Relaxed structures from a DFT study of N on Cl's site in free-standing monolayer ZrNCl (β)

They can include metastable forms and reference structures, such as a clean host or a free molecule. Learned potentials proposed many of the starting structures, and made any amorphous part.

A slab (Cl95N97Zr96, charge -2), relaxed in r2SCAN+rVV10:
288
Lattice="21.6223 12.4836 0 -21.6223 12.4836 0 0 0 22" pbc="T T F"
Cl 0 2.08 7.849
Cl -5.413 5.206 7.9
Cl -1.814 5.221 7.886
Cl 1.813 5.221 7.886
Cl 5.413 5.206 7.901
Cl -10.794 8.313 7.9
Cl -7.205 8.326 7.9
Cl -3.613 8.348 7.887
Cl 3.613 8.348 7.887
Cl 7.205 8.326 7.9
Cl 10.794 8.313 7.899
Cl 0 8.391 7.865
Cl -16.157 11.409 7.865
Cl -12.578 11.43 7.892
Cl -8.996 11.44 7.902
Cl 8.996 11.441 7.901
Cl 12.578 11.43 7.891
Cl 16.157 11.409 7.864
Cl -5.407 11.456 7.9
Cl -1.807 11.48 7.892
Cl 1.807 11.48 7.892
Cl 5.407 11.456 7.9
Cl -17.995 14.564 7.886
Cl -14.388 14.56 7.887
Cl -10.8 14.559 7.9
Cl -7.207 14.564 7.904
Cl -3.608 14.577 7.902
Cl 0 14.584 7.9
Cl 3.608 14.577 7.902
Cl 7.207 14.564 7.904
Cl 10.8 14.559 7.9
Cl 14.388 14.56 7.886
Cl 17.996 14.564 7.886
Cl -12.611 17.682 7.9
Cl -9.019 17.675 7.901
Cl -5.416 17.678 7.9
Cl -1.806 17.686 7.899
Cl 1.806 17.686 7.9
Cl 5.416 17.678 7.9
Cl 9.018 17.675 7.902
Cl 12.611 17.682 7.899
Cl -7.237 20.782 7.891
Cl -3.621 20.785 7.886
Cl 0 20.797 7.9
Cl 3.621 20.785 7.887
Cl 7.237 20.783 7.892
Cl -1.813 23.907 7.886
Cl 1.814 23.907 7.886
Zr -3.57 4.142 9.741
Zr 3.57 4.141 9.742
Zr -7.19 4.153 9.711
Zr 0 4.177 9.684
Zr 7.189 4.153 9.711
Zr -12.599 7.274 9.713
Zr -8.995 7.274 9.714
Zr -5.39 7.271 9.711
Zr -1.802 7.303 9.69
Zr 1.802 7.303 9.69
Zr 5.39 7.271 9.711
Zr 8.995 7.274 9.714
Zr 12.599 7.273 9.713
Zr -18 10.393 9.689
Zr -14.398 10.393 9.702
Zr -10.797 10.395 9.713
Zr -7.196 10.398 9.717
Zr -3.603 10.414 9.709
Zr 0 10.423 9.702
Zr 3.603 10.414 9.709
Zr 7.196 10.398 9.716
Zr 10.797 10.395 9.713
Zr 14.398 10.393 9.701
Zr 18 10.392 9.689
Zr -19.806 13.516 9.684
Zr -16.198 13.513 9.69
Zr -12.604 13.518 9.709
Zr -9.004 13.519 9.718
Zr -5.404 13.531 9.718
Zr -1.802 13.54 9.713
Zr 1.803 13.54 9.713
Zr 5.404 13.531 9.718
Zr 9.004 13.52 9.718
Zr 12.604 13.518 9.709
Zr 16.198 13.513 9.689
Zr 19.806 13.516 9.684
Zr -10.821 16.638 9.716
Zr -7.214 16.643 9.718
Zr 7.214 16.643 9.718
Zr 10.821 16.638 9.716
Zr -3.605 16.657 9.716
Zr 0 16.662 9.714
Zr 3.605 16.657 9.717
Zr -5.415 19.761 9.708
Zr -1.8 19.785 9.711
Zr 1.8 19.785 9.711
Zr 5.415 19.761 9.709
Zr 0 22.926 9.741
N 0 0.043 10.149
N -1.764 3.099 10.149
N 1.764 3.099 10.149
N -3.595 6.245 10.149
N 3.595 6.245 10.15
N 0 6.323 10.108
N -16.188 9.345 10.15
N 16.188 9.345 10.149
N -1.803 9.396 10.15
N -17.948 12.443 10.108
N 17.948 12.443 10.107
N 14.385 12.468 10.149
N -16.218 15.595 10.15
N 16.218 15.595 10.149
N -1.809 21.852 10.149
N 1.809 21.852 10.149
N -10.799 6.234 10.166
N -7.201 6.238 10.161
N 7.201 6.238 10.162
N 10.799 6.234 10.166
N -12.592 9.351 10.161
N -8.997 9.357 10.166
N -5.399 9.362 10.163
N 1.803 9.396 10.15
N 5.399 9.362 10.163
N 8.996 9.357 10.166
N 12.592 9.351 10.16
N -14.385 12.468 10.15
N -10.798 12.476 10.166
N -7.201 12.483 10.169
N -3.604 12.499 10.166
N 0 12.508 10.161
N 3.604 12.499 10.166
N 7.201 12.483 10.169
N 10.798 12.476 10.165
N -12.617 15.599 10.163
N -9.013 15.6 10.169
N -5.408 15.611 10.169
N -1.803 15.619 10.166
N 1.803 15.619 10.166
N 5.408 15.611 10.169
N 9.013 15.6 10.169
N 12.617 15.599 10.162
N -7.221 18.718 10.165
N -3.607 18.731 10.162
N 0 18.733 10.162
N 3.607 18.731 10.163
N 7.221 18.718 10.166
N 0 4.306 11.792
N -19.695 13.452 11.793
N 19.695 13.451 11.792
N -7.201 4.158 11.878
N -3.615 4.167 11.872
N 3.614 4.167 11.873
N 7.201 4.158 11.878
N -12.602 7.275 11.882
N -9 7.277 11.883
N -5.4 7.278 11.878
N -1.817 7.314 11.862
N 1.817 7.314 11.863
N 5.4 7.278 11.878
N 9 7.277 11.883
N 12.602 7.275 11.881
N -14.398 10.393 11.872
N -10.799 10.397 11.882
N -7.199 10.401 11.885
N -3.608 10.416 11.879
N 0 10.422 11.872
N 3.608 10.416 11.879
N 7.2 10.401 11.884
N 10.799 10.397 11.881
N 14.398 10.393 11.871
N -16.181 13.521 11.862
N -12.6 13.521 11.879
N -9.003 13.521 11.886
N -5.406 13.531 11.886
N -1.803 13.537 11.882
N 1.803 13.537 11.882
N 5.406 13.531 11.886
N 9.004 13.521 11.886
N 12.6 13.521 11.878
N 16.181 13.521 11.861
N -10.817 16.639 11.884
N -7.213 16.642 11.886
N 7.213 16.642 11.886
N 10.817 16.639 11.884
N -3.606 16.653 11.884
N 0 16.656 11.883
N 3.606 16.653 11.885
N -5.415 19.756 11.878
N -1.801 19.773 11.878
N 1.801 19.773 11.878
N 5.415 19.756 11.879
N -3.624 22.857 11.861
N 0 22.874 11.872
N 3.624 22.857 11.862
Zr -5.369 3.122 12.321
Zr 5.369 3.122 12.321
Zr -10.799 6.236 12.334
Zr -7.19 6.232 12.331
Zr -3.586 6.21 12.321
Zr 3.586 6.21 12.321
Zr 7.19 6.232 12.331
Zr 10.799 6.236 12.334
Zr 0 6.279 12.298
Zr -16.212 9.359 12.324
Zr -12.605 9.358 12.33
Zr -8.998 9.355 12.335
Zr -5.395 9.352 12.332
Zr -1.803 9.369 12.324
Zr 1.803 9.369 12.324
Zr 5.395 9.352 12.332
Zr 8.998 9.356 12.334
Zr 12.605 9.358 12.329
Zr 16.211 9.359 12.323
Zr -17.986 12.465 12.298
Zr -14.409 12.481 12.324
Zr -10.806 12.479 12.334
Zr -7.202 12.48 12.337
Zr -3.602 12.49 12.334
Zr 0 12.493 12.33
Zr 3.602 12.49 12.334
Zr 7.202 12.48 12.337
Zr 10.806 12.479 12.334
Zr 14.409 12.481 12.323
Zr 17.986 12.465 12.298
Zr -12.628 15.6 12.332
Zr -9.015 15.601 12.337
Zr -5.406 15.611 12.337
Zr -1.801 15.618 12.334
Zr 1.801 15.618 12.335
Zr 5.406 15.611 12.337
Zr 9.015 15.601 12.337
Zr 12.628 15.6 12.331
Zr -7.214 18.724 12.334
Zr -3.6 18.74 12.331
Zr 0 18.745 12.331
Zr 3.6 18.74 12.332
Zr 7.214 18.724 12.334
Zr -1.783 21.878 12.321
Zr 1.783 21.878 12.321
Zr 0 0.205 12.397
Zr -1.624 3.018 12.398
Zr 1.623 3.018 12.398
N 0 2.081 13.281
Cl -5.411 5.204 14.149
Cl -1.777 5.2 14.132
Cl 1.776 5.2 14.132
Cl 5.411 5.204 14.149
Cl -14.399 8.312 14.144
Cl -10.802 8.317 14.147
Cl -7.204 8.323 14.147
Cl -3.603 8.336 14.143
Cl 3.603 8.336 14.143
Cl 7.204 8.323 14.147
Cl 10.802 8.317 14.147
Cl 14.399 8.312 14.143
Cl 0 8.361 14.139
Cl -16.184 11.424 14.139
Cl -12.596 11.435 14.144
Cl -9.002 11.44 14.149
Cl 9.002 11.44 14.148
Cl 12.596 11.435 14.143
Cl 16.183 11.424 14.138
Cl -19.809 11.466 14.132
Cl -5.404 11.45 14.148
Cl -1.803 11.462 14.144
Cl 1.803 11.462 14.144
Cl 5.404 11.45 14.148
Cl 19.809 11.466 14.132
Cl -18.033 14.543 14.132
Cl 18.032 14.543 14.132
Cl -14.403 14.557 14.143
Cl -10.806 14.56 14.148
Cl -3.605 14.573 14.149
Cl 0 14.575 14.147
Cl 3.605 14.573 14.149
Cl 10.806 14.559 14.148
Cl 14.403 14.557 14.143
Cl -12.614 17.682 14.147
Cl -9.016 17.68 14.148
Cl -5.412 17.683 14.148
Cl -1.804 17.688 14.147
Cl 1.804 17.688 14.147
Cl 5.412 17.683 14.148
Cl 9.016 17.68 14.149
Cl 12.615 17.681 14.147
Cl -3.616 20.8 14.143
Cl 0 20.8 14.149
Cl 3.616 20.8 14.143
Cl -7.207 14.565 14.151
Cl 7.208 14.564 14.151
